Relaxed point defects in InTe (R3m)

Each is one defect in a periodic cell, named by the atoms that it adds and removes. Nearby atoms may have rearranged, and its site needn't be the most stable one. Unless it was free, the lattice is the bulk crystal's, which may come from another functional.

One interstitial Te atom (In24Te25, charge +1, atomic moments summing to 0.6 μB), relaxed in r2SCAN+rVV10:
49
Lattice="-8.6232 2.4893 -8.8872 -2.1558 -8.7125 -8.8872 -10.7789 1.2446 8.8872" pbc="T T T"
In -10.82 -6.25 -15.008
Te -10.726 -3.81 -13.582
Te -6.636 -6.321 -10.463
Te -8.752 -2.596 -10.537
Te -10.785 -6.253 -10.419
Te -12.944 -2.527 -10.238
In -12.906 -5.069 -8.974
In -17.204 -4.982 -8.994
In -10.716 -1.258 -8.986
In -8.668 -4.983 -8.95
In -21.516 -4.936 -8.861
Te -5.668 -3.252 -7.554
In -12.914 -5.057 -6.219
In -17.199 -4.99 -6.229
In -15.131 -1.261 -6.209
In -10.734 -1.25 -6.219
In -8.676 -5.035 -6.145
In -4.416 -4.872 -5.466
In -6.368 -1.513 -5.343
Te -12.922 -2.528 -4.936
Te -15.139 1.256 -4.88
Te -15.084 -6.223 -4.812
Te -17.263 -2.524 -4.812
Te -10.797 1.198 -4.772
Te -6.434 1.229 -4.848
Te -10.846 -6.246 -4.713
Te -6.674 -6.342 -4.57
Te -8.819 -2.619 -4.604
Te -4.032 -2.391 -4.075
Te -14.86 -1.021 -2.103
Te -8.671 -4.979 -1.46
Te -17.259 2.604 -1.492
Te -12.922 -4.97 -1.417
Te -10.821 -1.232 -1.393
Te -6.495 -1.233 -1.366
Te -12.92 2.437 -1.441
Te -2.064 -1.198 -1.349
In -15.227 -3.496 -0.855
In -17.186 -0.093 -0.712
In -6.523 -3.759 -0.074
In -13.068 -0.064 -0.054
In -8.676 0.049 -0.062
In -10.774 -3.704 -0.028
In -4.284 -0.009 -0.035
In -10.814 -3.734 2.742
In -4.306 0.02 2.74
In -8.686 0.054 2.699
In -13.079 -0.068 2.785
Te -10.804 -1.236 4.08

One interstitial Te atom (In24Te25, charge +3, atomic moments summing to 0.6 μB), relaxed in r2SCAN+rVV10:
49
Lattice="-8.6232 2.4893 -8.8872 -2.1558 -8.7125 -8.8872 -10.7789 1.2446 8.8872" pbc="T T T"
In -10.787 -6.185 -15.043
Te -10.849 -3.689 -13.65
Te -8.682 -2.471 -10.461
Te -10.792 -6.334 -10.418
Te -6.493 -6.252 -10.432
Te -12.936 -2.606 -10.018
In -8.666 -4.972 -9.121
In -10.705 -1.167 -8.99
In -17.24 -5.116 -8.897
In -12.857 -5.195 -8.837
In -15.016 -1.397 -8.458
In -4.203 -4.98 -6.396
In -8.763 -4.88 -6.362
In -6.545 -1.123 -6.39
In -10.947 -1.084 -6.22
In -17.267 -4.975 -6.092
In -12.888 -4.978 -6.055
In -15.113 -1.278 -5.729
Te -6.494 -6.093 -5.061
Te -4.363 -2.455 -5.06
Te -8.708 -2.363 -5.009
Te -15.085 -6.225 -4.752
Te -6.502 1.213 -4.777
Te -10.681 -6.191 -4.748
Te -10.801 1.327 -4.739
Te -17.365 -2.548 -4.625
Te -12.824 -2.512 -4.644
Te -15.096 1.327 -4.63
Te -6.43 -3.754 -3.184
Te -15.079 -1.251 -1.553
Te -12.851 -5.03 -1.53
Te -10.757 -1.296 -1.471
Te -2.118 -1.202 -1.507
Te -17.235 2.548 -1.519
Te -12.898 2.455 -1.395
Te -8.512 -4.975 -1.178
Te -6.399 -1.453 -1.148
In -15.05 -3.771 -0.268
In -17.271 0.012 -0.261
In -12.897 -7.463 -0.06
In -12.948 -0.076 -0.131
In -4.19 0.072 -0.096
In -10.848 -3.723 -0.007
In -8.695 -0.028 -0.029
In -4.367 -0.125 2.726
In -12.798 0.08 2.671
In -10.794 -3.717 2.798
In -8.598 0.025 2.774
Te -10.763 -1.211 4.149

One interstitial Te atom (In24Te25, charge -1, atomic moments summing to 0.6 μB), relaxed in r2SCAN+rVV10:
49
Lattice="-8.6232 2.4893 -8.8872 -2.1558 -8.7125 -8.8872 -10.7789 1.2446 8.8872" pbc="T T T"
In -10.641 -6.322 -15.118
Te -10.663 -3.838 -13.672
Te -8.728 -2.451 -10.517
Te -13.118 -2.667 -10.388
Te -10.771 -6.227 -10.305
Te -6.425 -6.141 -10.246
In -10.956 -1.352 -9.166
In -8.63 -4.82 -8.999
In -17.378 -5.198 -8.941
In -12.977 -5.095 -8.91
In -7.888 -0.521 -8.432
Te -5.514 -1.765 -7.841
In -10.496 -1.179 -6.385
In -17.229 -5.093 -6.161
In -8.564 -4.916 -6.218
In -4.132 -4.942 -6.177
In -14.999 -1.26 -6.189
In -12.869 -4.992 -6.146
In -6.219 -1.384 -5.205
Te -6.379 -6.179 -4.879
Te -12.768 -2.439 -4.906
Te -10.701 1.225 -4.879
Te -15.026 -6.301 -4.82
Te -10.679 -6.242 -4.819
Te -17.14 -2.548 -4.835
Te -15.01 1.236 -4.803
Te -8.718 -2.567 -4.599
Te -6.41 1.36 -4.535
Te -3.858 -2.73 -4.364
Te -14.837 -1.367 -1.806
Te -17.336 2.459 -1.573
Te -12.921 -4.936 -1.52
Te -10.661 -1.283 -1.459
Te -8.656 -5.128 -1.392
Te -6.409 -1.298 -1.432
Te -2.138 -1.194 -1.385
Te -12.968 2.369 -1.388
In -12.859 -7.356 -0.13
In -10.77 -3.768 -0.077
In -6.536 -3.815 -0.067
In -15.009 -3.575 -0.085
In -12.939 -0.18 -0.111
In -8.566 -0.013 -0.077
In -4.306 0.052 -0.063
In -10.714 -3.787 2.713
In -12.881 -0.122 2.699
In -8.537 -0.016 2.691
In -4.259 0.012 2.698
Te -10.641 -1.292 4.082

One interstitial Te atom (In24Te25, charge -3, atomic moments summing to 0.5 μB), relaxed in r2SCAN+rVV10:
49
Lattice="-8.6232 2.4893 -8.8872 -2.1558 -8.7125 -8.8872 -10.7789 1.2446 8.8872" pbc="T T T"
In -10.682 -5.897 -14.864
Te -10.844 -3.436 -13.621
Te -8.67 -2.617 -10.458
Te -10.821 -6.298 -10.311
Te -6.436 -6.299 -10.343
Te -12.971 -2.669 -10.293
In -8.604 -5.062 -8.984
In -10.755 -1.371 -8.966
In -13.016 -5.168 -8.894
In -15.068 -1.339 -8.922
In -17.26 -5.242 -8.785
In -8.5 2.189 -8.693
Te -5.236 -1.431 -7.266
In -7.774 -0.338 -6.758
In -8.583 -4.859 -6.214
In -4.275 -4.452 -6.23
In -15.088 -1.264 -6.151
In -10.761 -1.265 -6.19
In -12.954 -5.037 -6.138
In -17.341 -5.147 -6.006
Te -6.357 -6.104 -4.95
Te -10.744 1.288 -4.852
Te -10.699 -6.202 -4.847
Te -17.279 -2.51 -4.847
Te -12.902 -2.515 -4.843
Te -8.629 -2.472 -4.756
Te -14.963 1.287 -4.845
Te -15.064 -6.068 -4.564
Te -6.592 1.343 -4.535
Te -3.916 -2.517 -4.218
Te -14.863 -1.569 -2.004
Te -17.198 2.6 -1.62
Te -10.691 -1.37 -1.521
Te -6.437 -1.353 -1.457
Te -2.027 -1.324 -1.366
Te -12.877 -5.181 -1.314
Te -8.568 -5.181 -1.312
Te -12.988 2.127 -1.212
In -16.997 -0.125 -0.912
In -10.748 -3.806 -0.069
In -15.01 -3.718 -0.117
In -8.628 -0.113 -0.095
In -4.273 -0.087 -0.117
In -13.027 -0.524 0.166
In -4.22 0.082 2.647
In -10.786 -3.641 2.711
In -8.535 0.011 2.68
In -12.785 0.026 2.996
Te -10.478 -1.275 4.239

In in place of one Te atom (In25Te23, charge +1), relaxed in r2SCAN+rVV10:
48
Lattice="-8.6232 2.4893 -8.8872 -2.1558 -8.7125 -8.8872 -10.7789 1.2446 8.8872" pbc="T T T"
In -10.792 -6.234 -15.195
Te -10.767 -3.784 -13.701
In -10.974 -5.875 -11.262
Te -6.307 -6.318 -10.333
Te -8.685 -2.757 -10.222
Te -12.991 -2.513 -10.236
In -8.807 -5.553 -9.153
In -12.927 -5.215 -9.154
In -17.384 -4.963 -8.877
In -10.771 -1.325 -8.927
In -6.542 -1.326 -8.931
In -8.638 -5.05 -6.326
In -12.909 -5.018 -6.291
In -15.1 -1.214 -6.155
In -17.291 -4.946 -6.08
In -4.369 -4.945 -6.105
In -10.745 -1.263 -6.132
In -6.506 -1.236 -6.12
Te -12.946 -2.524 -4.855
Te -15.071 -6.172 -4.787
Te -6.498 -6.23 -4.764
Te -8.614 -2.59 -4.81
Te -15.048 1.258 -4.756
Te -10.7 1.267 -4.751
Te -10.782 -6.113 -4.709
Te -4.332 -2.461 -4.725
Te -17.239 -2.449 -4.72
Te -6.574 1.288 -4.724
Te -2.137 -1.359 -1.5
Te -17.286 2.418 -1.451
Te -8.674 -4.955 -1.396
Te -12.871 -4.897 -1.432
Te -15.092 -1.271 -1.385
Te -6.503 -1.147 -1.38
Te -13.152 2.503 -1.437
Te -10.612 -0.98 -1.273
In -4.22 -0.082 -0.071
In -15.049 -3.75 -0.013
In -6.532 -3.688 -0.045
In -10.751 -3.592 -0.04
In -12.965 0.049 -0.033
In -8.412 0.451 0.082
In -4.271 0.016 2.733
In -10.73 -3.673 2.766
In -12.974 0.035 2.756
In -8.596 0.11 2.886
Te -10.78 -1.195 4.144
In -10.805 1.25 8.694

In in place of one Te atom (In25Te23, charge -1), loosely relaxed in r2SCAN+rVV10:
48
Lattice="-8.6232 2.4893 -8.8872 -2.1558 -8.7125 -8.8872 -10.7789 1.2446 8.8872" pbc="T T T"
In -10.807 -6.206 -15.003
Te -10.797 -3.753 -13.532
In -10.802 -6.244 -10.426
Te -6.296 -6.248 -10.297
Te -12.977 -2.385 -10.327
Te -8.551 -2.321 -10.293
In -8.637 -4.976 -9.26
In -12.965 -4.999 -9.24
In -15.106 -1.259 -8.879
In -10.792 -1.247 -8.917
In -17.319 -4.958 -8.83
In -12.946 -4.959 -6.42
In -8.642 -4.968 -6.432
In -4.318 -4.976 -6.088
In -15.095 -1.234 -6.117
In -10.8 -1.239 -6.124
In -6.483 -1.212 -6.074
In -17.266 -4.972 -6.05
Te -10.785 -6.212 -4.982
Te -15.019 -6.198 -4.823
Te -6.546 -6.19 -4.819
Te -8.635 -2.554 -4.819
Te -12.946 -2.55 -4.808
Te -4.266 -2.451 -4.777
Te -15.159 1.277 -4.81
Te -17.245 -2.471 -4.698
Te -10.788 1.253 -4.693
Te -6.52 1.277 -4.645
Te -10.882 -1.416 -1.452
Te -6.384 -1.36 -1.461
Te -12.91 -5.015 -1.392
Te -8.642 -4.986 -1.357
Te -15.114 -1.243 -1.365
Te -2.156 -1.25 -1.409
Te -13.145 2.499 -1.447
Te -17.274 2.552 -1.395
In -8.636 -0.036 -0.369
In -12.916 0.019 -0.085
In -15.022 -3.73 0.02
In -4.323 -0.015 -0.036
In -0.041 -0.011 -0.009
In -17.217 0.093 0.03
In -10.803 -3.795 0.051
In -8.611 0.015 2.461
In -12.909 0.029 2.688
In -10.802 -3.729 2.828
In -4.332 0.002 2.755
Te -10.718 -1.178 4.044

In in place of one Te atom (In25Te23, charge -3), loosely relaxed in r2SCAN+rVV10:
48
Lattice="-8.6232 2.4893 -8.8872 -2.1558 -8.7125 -8.8872 -10.7789 1.2446 8.8872" pbc="T T T"
In -10.781 -6.214 -15.113
Te -10.738 -3.746 -13.719
Te -10.785 -6.226 -10.282
Te -6.516 -6.191 -10.281
Te -12.929 -2.521 -10.315
Te -8.645 -2.531 -10.334
In -17.227 -5.001 -9.043
In -4.338 -4.985 -8.914
In -10.782 -1.268 -8.946
In -6.505 -1.321 -8.922
In -12.943 -5.011 -8.77
In -8.677 -4.976 -8.718
In -17.207 -4.974 -6.263
In -10.786 -1.254 -6.155
In -15.064 -1.145 -6.226
In -4.341 -4.977 -6.136
In -6.488 -1.312 -6.148
In -12.514 -5.196 -5.951
In -9.112 -5.173 -5.879
Te -15.11 -6.206 -4.861
Te -17.233 -2.476 -4.904
Te -12.982 -2.466 -4.864
Te -6.447 1.265 -4.888
Te -6.484 -6.184 -4.807
Te -4.265 -2.469 -4.784
Te -15.077 1.256 -4.756
Te -10.774 1.286 -4.849
Te -8.631 -2.427 -4.747
In -10.828 -6.248 -3.824
Te -12.983 -4.971 -1.515
Te -8.61 -4.987 -1.536
Te -10.769 -1.22 -1.457
Te -6.468 -1.22 -1.503
Te -17.272 2.422 -1.463
Te -12.901 2.483 -1.499
Te -15.121 -1.272 -1.449
Te -2.182 -1.25 -1.446
In -10.79 -3.735 -0.16
In -6.467 -3.703 -0.115
In -12.948 0.004 -0.107
In -4.359 0.009 -0.062
In -8.596 0 0.104
In -10.787 -3.723 2.621
In -12.911 0.028 2.676
In -4.369 0.046 2.732
In -8.582 0.507 2.929
Te -10.748 -1.264 3.97
In -10.795 1.251 8.768

In in place of one Te atom (In25Te23, charge -2, atomic moments summing to 0.6 μB), loosely relaxed in r2SCAN+rVV10:
48
Lattice="-8.6232 2.4893 -8.8872 -2.1558 -8.7125 -8.8872 -10.7789 1.2446 8.8872" pbc="T T T"
In -10.79 -6.227 -15.109
Te -10.75 -3.765 -13.704
Te -10.789 -6.196 -10.262
Te -6.533 -6.188 -10.265
Te -12.934 -2.504 -10.335
Te -8.656 -2.536 -10.296
In -17.229 -5.005 -9.03
In -10.803 -1.245 -8.941
In -12.97 -4.972 -8.779
In -8.683 -4.975 -8.704
In -17.215 -4.976 -6.246
In -4.303 -4.995 -6.181
In -6.47 -1.257 -6.184
In -15.07 -1.192 -6.221
In -10.805 -1.229 -6.146
In -12.557 -5.164 -5.959
In -9.027 -5.059 -5.854
Te -17.232 -2.488 -4.874
Te -6.453 1.272 -4.867
Te -15.117 -6.204 -4.842
Te -6.456 -6.167 -4.823
Te -12.975 -2.459 -4.828
Te -4.294 -2.488 -4.819
Te -8.61 -2.366 -4.758
Te -15.086 1.243 -4.79
Te -10.774 1.29 -4.814
In -10.783 -6.276 -3.98
Te -12.915 -5.022 -1.574
Te -8.621 -4.999 -1.538
Te -15.101 -1.272 -1.46
Te -2.188 -1.247 -1.472
Te -17.26 2.452 -1.499
Te -12.903 2.484 -1.491
Te -10.745 -1.22 -1.418
Te -6.5 -1.194 -1.425
In -15.074 -3.766 -0.089
In -10.785 -3.758 -0.148
In -6.472 -3.717 -0.115
In -17.269 -0.046 -0.075
In -12.948 0.005 -0.093
In -4.327 0.012 -0.045
In -8.628 0.062 0.107
In -10.792 -3.778 2.636
In -12.919 0.026 2.697
In -4.351 0.049 2.746
In -8.663 0.359 2.959
Te -10.805 -1.332 4.013
In -10.793 1.228 8.762

Te in place of one In atom (In23Te25, charge +1), relaxed in r2SCAN+rVV10:
48
Lattice="-8.6232 2.4893 -8.8872 -2.1558 -8.7125 -8.8872 -10.7789 1.2446 8.8872" pbc="T T T"
In -10.8 -6.226 -17.6
Te -10.728 -6.198 -14.582
Te -10.875 -3.353 -13.726
Te -10.782 -6.208 -10.424
Te -6.508 -6.24 -10.415
Te -8.636 -2.504 -10.371
Te -12.964 -2.492 -10.341
In -12.927 -4.994 -8.986
In -8.641 -4.995 -8.984
In -10.795 -1.32 -8.954
In -17.185 -4.955 -8.926
In -4.456 -4.863 -6.297
In -17.112 -4.976 -6.159
In -12.884 -5.003 -6.2
In -8.628 -4.98 -6.188
In -10.792 -1.363 -6.187
In -6.412 -1.405 -6.244
In -15.095 -1.256 -6.133
Te -14.988 -6.245 -4.761
Te -10.745 -6.213 -4.769
Te -6.462 -6.196 -4.785
Te -17.268 -2.499 -4.755
Te -8.595 -2.499 -4.784
Te -6.16 0.979 -4.771
Te -10.987 1.137 -4.784
Te -15.145 1.265 -4.79
Te -12.945 -2.54 -4.748
Te -4.267 -2.497 -4.726
Te -15.068 -1.216 -1.57
Te -8.62 -4.985 -1.453
Te -6.483 -1.286 -1.459
Te -10.792 -1.241 -1.479
Te -12.937 2.478 -1.469
Te -12.935 -5.035 -1.268
Te -2.115 -1.231 -1.273
Te -17.294 2.525 -1.252
In -15.182 -3.674 -0.173
In -10.73 -3.694 -0.06
In -17.225 -0.084 -0.117
In -12.952 -0.01 -0.076
In -8.635 0.027 -0.124
In -4.38 0.022 -0.088
In -6.481 -3.752 -0.032
In -10.702 -3.627 2.702
In -12.936 -0.004 2.712
In -8.634 0.063 2.661
In -4.429 0.065 2.677
Te -10.742 -1.166 4.109

Te in place of one In atom (In23Te25, charge -1), relaxed in r2SCAN+rVV10:
48
Lattice="-8.6232 2.4893 -8.8872 -2.1558 -8.7125 -8.8872 -10.7789 1.2446 8.8872" pbc="T T T"
In -10.671 -6.179 -14.985
Te -10.791 -3.68 -13.607
Te -10.799 -6.225 -10.303
Te -6.5 -6.225 -10.305
Te -12.993 -2.55 -10.332
Te -8.636 -2.542 -10.287
In -10.83 -1.165 -9.065
In -17.258 -5.033 -8.955
In -12.94 -4.993 -8.904
In -8.651 -5.017 -8.911
In -4.408 -4.952 -8.875
Te -20.805 -4.531 -8.819
In -6.516 -1.338 -8.845
In -10.798 -1.253 -6.282
In -17.253 -5.01 -6.177
In -15.112 -1.247 -6.204
In -12.945 -4.972 -6.129
In -8.644 -5.003 -6.134
In -4.353 -4.971 -6.108
In -6.496 -1.276 -6.085
Te -10.749 1.244 -4.892
Te -6.493 -6.286 -4.777
Te -15.093 -6.226 -4.753
Te -17.27 -2.497 -4.824
Te -8.697 -2.502 -4.775
Te -12.94 -2.445 -4.803
Te -15.056 1.244 -4.822
Te -10.797 -6.224 -4.723
Te -4.345 -2.505 -4.706
Te -6.41 1.21 -4.697
Te -2.186 -1.288 -1.585
Te -13.078 -4.618 -1.545
Te -17.064 2.219 -1.493
Te -8.694 -5.015 -1.425
Te -15.153 -1.253 -1.401
Te -6.543 -1.255 -1.421
Te -10.788 -1.171 -1.417
Te -12.883 2.444 -1.406
In -4.23 -0.091 -0.183
In -6.513 -3.759 -0.095
In -10.852 -3.713 -0.075
In -12.98 -0.032 -0.019
In -8.652 0.018 -0.016
In -4.302 -0.01 2.6
In -10.818 -3.716 2.706
In -12.967 -0.021 2.772
In -8.64 0.008 2.759
Te -10.778 -1.247 4.147

Te in place of one In atom (In23Te25, charge -3), relaxed in r2SCAN+rVV10:
48
Lattice="-8.6232 2.4893 -8.8872 -2.1558 -8.7125 -8.8872 -10.7789 1.2446 8.8872" pbc="T T T"
Te -10.742 -3.661 -13.397
Te -10.771 -6.261 -10.461
Te -13.02 -2.523 -10.397
Te -8.608 -2.448 -10.28
Te -6.388 -6.243 -10.193
In -12.906 -5.018 -9.017
In -8.667 -4.997 -8.995
In -10.885 -1.196 -9.016
In -15.102 -1.339 -8.856
In -17.385 -4.996 -8.816
In -4.241 -5.03 -8.797
Te -8.757 1.785 -6.832
In -12.873 -4.89 -6.253
In -10.504 -0.632 -6.288
In -8.594 -4.888 -6.227
In -6.54 -0.827 -6.166
In -15.024 -1.273 -6.098
In -12.703 2.431 -6.084
In -17.433 -4.979 -6.008
In -4.123 -5.025 -6.032
Te -6.469 -6.191 -4.864
Te -15.017 -6.121 -4.904
Te -4.413 -2.461 -4.919
Te -12.755 -2.431 -4.947
Te -8.621 -2.356 -4.939
Te -15.124 1.311 -4.928
Te -10.737 -6.138 -4.831
Te -17.216 -2.433 -4.721
Te -11.318 1.022 -4.153
Te -6.053 1.084 -4.226
Te -2.332 -1.329 -1.792
Te -17.103 2.449 -1.686
Te -12.916 -4.964 -1.461
Te -10.789 -1.353 -1.363
Te -15.096 -1.304 -1.357
Te -8.679 -4.995 -1.343
Te -6.459 -1.3 -1.277
Te -13.041 2.502 -1.348
In -8.662 0.028 -0.069
In -4.179 -0.086 -0.002
In -12.937 -0.027 -0.024
In -17.235 0.106 -0.037
In -10.823 -3.805 0.112
In -8.656 0.085 2.688
In -12.986 0.035 2.754
In -10.88 -3.766 2.901
Te -10.771 -1.153 4.093
In -10.833 1.055 8.321

Te in place of one In atom (In23Te25, charge -5), relaxed in r2SCAN+rVV10:
48
Lattice="-8.6232 2.4893 -8.8872 -2.1558 -8.7125 -8.8872 -10.7789 1.2446 8.8872" pbc="T T T"
In -10.764 -6.45 -14.092
Te -10.697 -3.672 -13.515
Te -10.669 -6.171 -10.253
Te -6.318 -6.184 -10.279
Te -12.94 -2.588 -10.345
Te -8.543 -2.392 -10.169
Te -15.326 -6.036 -9.974
In -15.128 -1.382 -8.984
In -10.845 -1.082 -9.04
In -12.972 -5.056 -8.938
In -8.483 -4.921 -8.93
In -19.539 -4.304 -8.49
Te -9.027 1.658 -7.797
In -17.226 -5.253 -6.665
In -19.321 -1.866 -6.493
In -4.18 -5.087 -6.245
In -12.885 -5.018 -6.164
In -8.574 -4.978 -6.169
In -15.043 -1.349 -6.222
In -10.838 -1.109 -6.228
In -6.423 -1.016 -6.217
Te -4.307 -2.56 -4.975
Te -14.982 1.226 -4.977
Te -6.392 -6.288 -4.896
Te -17.122 -2.697 -4.906
Te -8.607 -2.402 -4.939
Te -14.957 -6.364 -4.809
Te -10.695 -6.257 -4.796
Te -12.906 -2.538 -4.766
Te -11.132 1.127 -4.415
Te -6.207 1.125 -4.37
Te -2.251 -1.388 -1.89
Te -16.934 2.556 -1.774
Te -10.723 -0.961 -1.572
Te -12.721 -5.005 -1.521
Te -8.655 -4.991 -1.421
Te -6.46 -1.306 -1.351
Te -15.066 -1.25 -1.304
In -10.717 -3.45 -0.25
In -4.087 -0.11 -0.269
In -14.802 -3.824 -0.119
In -12.909 0.123 -0.054
In -17.198 0.422 -0.101
In -8.573 0.026 -0.027
In -4.12 -0.055 2.521
In -12.747 -0.137 2.717
In -8.642 -0.074 2.745
Te -10.66 -1.558 3.984

Te in place of one In atom (In23Te25, charge -2, atomic moments summing to 0.6 μB), relaxed in r2SCAN+rVV10:
48
Lattice="-8.6232 2.4893 -8.8872 -2.1558 -8.7125 -8.8872 -10.7789 1.2446 8.8872" pbc="T T T"
In -10.691 -6.132 -14.546
Te -10.8 -3.535 -13.376
Te -10.803 -6.242 -10.27
Te -6.456 -6.225 -10.279
Te -12.991 -2.52 -10.327
Te -8.608 -2.514 -10.261
In -10.811 -1.119 -9.08
In -17.484 -5.08 -8.993
In -12.984 -4.984 -8.927
In -8.622 -5.006 -8.926
Te -20.885 -4.596 -8.283
In -10.799 -1.203 -6.285
In -17.336 -5.044 -6.21
In -12.955 -4.952 -6.153
In -8.618 -4.982 -6.164
In -4.252 -5.027 -6.187
In -15.103 -1.246 -6.201
In -6.501 -1.132 -6.207
Te -17.294 -2.507 -4.881
Te -8.645 -2.457 -4.855
Te -4.388 -2.504 -4.865
Te -6.45 -6.269 -4.846
Te -15.111 -6.216 -4.803
Te -10.779 -6.201 -4.779
Te -12.928 -2.439 -4.808
Te -15.037 1.246 -4.836
Te -10.834 1.202 -4.728
Te -6.334 1.166 -4.519
Te -13.016 -4.833 -1.753
Te -17.155 2.351 -1.788
Te -2.142 -1.267 -1.639
Te -8.703 -5.021 -1.386
Te -10.785 -1.271 -1.388
Te -6.509 -1.268 -1.401
Te -12.954 2.472 -1.391
Te -15.132 -1.268 -1.349
In -4.171 -0.104 -0.192
In -10.983 -3.893 -0.086
In -14.99 -3.815 -0.085
In -6.52 -3.77 -0.076
In -17.269 0.153 -0.103
In -12.94 -0.021 -0.049
In -8.658 -0.035 -0.023
In -4.262 -0.034 2.595
In -10.897 -3.753 2.699
In -12.946 -0.013 2.734
In -8.625 0 2.749
Te -10.773 -1.25 4.118

Te in place of one In atom (In23Te25, charge -4, atomic moments summing to 0.6 μB), loosely relaxed in r2SCAN+rVV10:
48
Lattice="-8.6232 2.4893 -8.8872 -2.1558 -8.7125 -8.8872 -10.7789 1.2446 8.8872" pbc="T T T"
In -10.693 -6.433 -14.167
Te -10.646 -3.659 -13.546
Te -10.701 -6.2 -10.256
Te -6.344 -6.199 -10.261
Te -12.911 -2.594 -10.344
Te -8.569 -2.443 -10.167
Te -15.394 -6.047 -9.891
In -15.102 -1.382 -9.015
In -10.827 -1.073 -9.032
In -12.992 -5.062 -8.933
In -8.523 -4.963 -8.896
In -19.468 -4.448 -8.689
Te -8.971 1.672 -7.867
In -17.338 -5.054 -6.645
In -15.019 -1.343 -6.253
In -4.19 -5.104 -6.213
In -12.878 -5.011 -6.164
In -10.829 -1.116 -6.215
In -6.413 -1.072 -6.235
In -8.569 -4.992 -6.129
Te -14.952 1.209 -4.988
Te -15.095 -6.259 -4.906
Te -6.385 -6.313 -4.853
Te -17.169 -2.588 -4.909
Te -4.327 -2.587 -4.923
Te -8.601 -2.404 -4.923
Te -10.711 -6.259 -4.763
Te -12.908 -2.53 -4.765
Te -6.143 1.125 -4.444
Te -11.031 1.153 -4.424
Te -2.263 -1.383 -1.901
Te -16.901 2.392 -1.879
Te -12.732 -5.056 -1.516
Te -8.621 -4.982 -1.491
Te -10.757 -1.071 -1.477
Te -6.455 -1.291 -1.352
Te -15.053 -1.323 -1.317
In -4.079 -0.114 -0.252
In -10.701 -3.602 -0.225
In -14.82 -3.876 -0.087
In -17.195 0.311 -0.122
In -8.587 0.004 -0.032
In -12.946 0.083 -0.04
In -4.087 -0.06 2.542
In -10.677 -3.885 2.557
In -12.84 -0.094 2.73
In -8.594 -0.043 2.738
Te -10.685 -1.385 4.085
